Relaxed surfaces of SrMg4Ni (Pmma)

Miller indices refer to the conventional cell with roughly a = 9.0 Å, b = 4.1 Å, c = 7.8 Å. A slab's termination, or an adsorbate's site, needn't be the most stable one. Unless it was free, the lattice is the bulk crystal's, which may come from another functional.

A (101) slab (32 Mg, 8 Ni and 8 Sr atoms), relaxed in r2SCAN:
48
Lattice="8.4407 0 0 0 11.7279 0 0 0 27.0497" pbc="T T F"
Mg 0 8.638 7.823
Sr 4.22 0.35 8.7
Sr 0 0.46 8.706
Mg 2.274 6.691 8.903
Mg 6.167 6.691 8.903
Mg 2.177 3.219 9.447
Mg 6.263 3.219 9.447
Mg 2.149 9.457 9.871
Mg 6.292 9.457 9.871
Ni 0 7.746 10.116
Ni 4.22 7.783 10.316
Mg 0 5.164 10.441
Mg 4.22 5.173 10.65
Ni 0 2.567 10.934
Ni 4.22 2.541 10.978
Mg 2.113 0.857 11.458
Mg 6.328 0.857 11.458
Mg 2.071 7.098 11.83
Mg 6.369 7.098 11.83
Mg 2.066 3.753 12.308
Mg 6.375 3.753 12.308
Sr 0 9.846 12.647
Sr 4.22 9.872 12.608
Mg 0 1.878 13.509
Mg 4.22 1.958 13.541
Sr 0 5.692 14.442
Sr 4.22 5.718 14.403
Mg 2.154 0.083 14.742
Mg 6.286 0.083 14.742
Mg 2.149 8.466 15.219
Mg 6.292 8.466 15.219
Mg 2.107 2.978 15.592
Mg 6.333 2.978 15.592
Ni 0 1.295 16.072
Ni 4.22 1.269 16.115
Mg 0 10.391 16.399
Mg 4.22 10.4 16.609
Ni 0 7.781 16.734
Ni 4.22 7.818 16.934
Mg 2.072 6.107 17.179
Mg 6.369 6.107 17.179
Mg 2.043 0.617 17.603
Mg 6.398 0.617 17.603
Mg 1.947 8.872 18.147
Mg 6.494 8.872 18.147
Sr 4.22 3.376 18.344
Sr 0 3.486 18.35
Mg 4.22 6.926 19.227

A (100) slab (32 Mg, 8 Ni and 8 Sr atoms), relaxed in r2SCAN:
48
Lattice="7.8003 0 0 0 8.4407 0 0 0 32.9157" pbc="T T F"
Mg 0.072 0 7.841
Mg 5.698 2.267 8.393
Mg 5.698 6.174 8.393
Ni 6.321 0 9.735
Sr 3.201 0 9.85
Mg 0.324 2.24 9.916
Mg 0.324 6.201 9.916
Sr 3.215 4.22 9.986
Ni 6.263 4.22 9.994
Mg 5.555 2.049 11.464
Mg 5.555 6.392 11.464
Mg 7.796 0 11.995
Mg 7.752 4.22 12.127
Mg 2.204 2.099 12.684
Mg 2.204 6.342 12.684
Ni 1.422 4.22 14.249
Sr 4.596 4.22 14.237
Ni 1.403 0 14.251
Sr 4.552 0 14.322
Mg 7.483 2.065 14.255
Mg 7.483 6.375 14.255
Mg 2.213 2.126 15.823
Mg 2.213 6.314 15.823
Mg 7.773 4.22 16.423
Mg 0.027 0 16.493
Mg 5.587 2.094 17.093
Mg 5.587 6.347 17.093
Sr 3.249 4.22 18.594
Sr 3.204 0 18.679
Ni 6.378 0 18.667
Mg 0.317 2.155 18.66
Ni 6.397 4.22 18.665
Mg 0.317 6.286 18.66
Mg 5.596 2.122 20.232
Mg 5.596 6.319 20.232
Mg 0.048 0 20.788
Mg 0.004 4.22 20.921
Mg 2.245 2.172 21.452
Mg 2.245 6.269 21.452
Ni 1.537 0 22.922
Sr 4.585 0 22.93
Mg 7.476 1.981 23
Mg 7.476 6.46 23
Sr 4.599 4.22 23.066
Ni 1.479 4.22 23.181
Mg 2.102 1.953 24.523
Mg 2.102 6.487 24.523
Mg 7.728 4.22 25.074
